Relaxed crystal structures

HfGe2 (P6222), relaxed in r2SCAN:
{"group": "P6_222", "cell": {"a": 5.103, "c": 7.015}, "sites": [["Hf", "3c", 0.5, 0, 0], ["Ge", "6i", 0.1644, 0.3288, 0]]}

AuGe2 (Pnnm), relaxed in r2SCAN:
{"group": "Pnnm", "cell": {"a": 5.2, "b": 6.434, "c": 3.564}, "sites": [["Au", "2a", 0, 0, 0], ["Ge", "4g", 0.1763, 0.3696, 0]]}

WGe2 (P6222), relaxed in r2SCAN:
{"group": "P6_222", "cell": {"a": 4.809, "c": 6.771}, "sites": [["W", "3c", 0.5, 0, 0], ["Ge", "6i", 0.1661, 0.3322, 0]]}
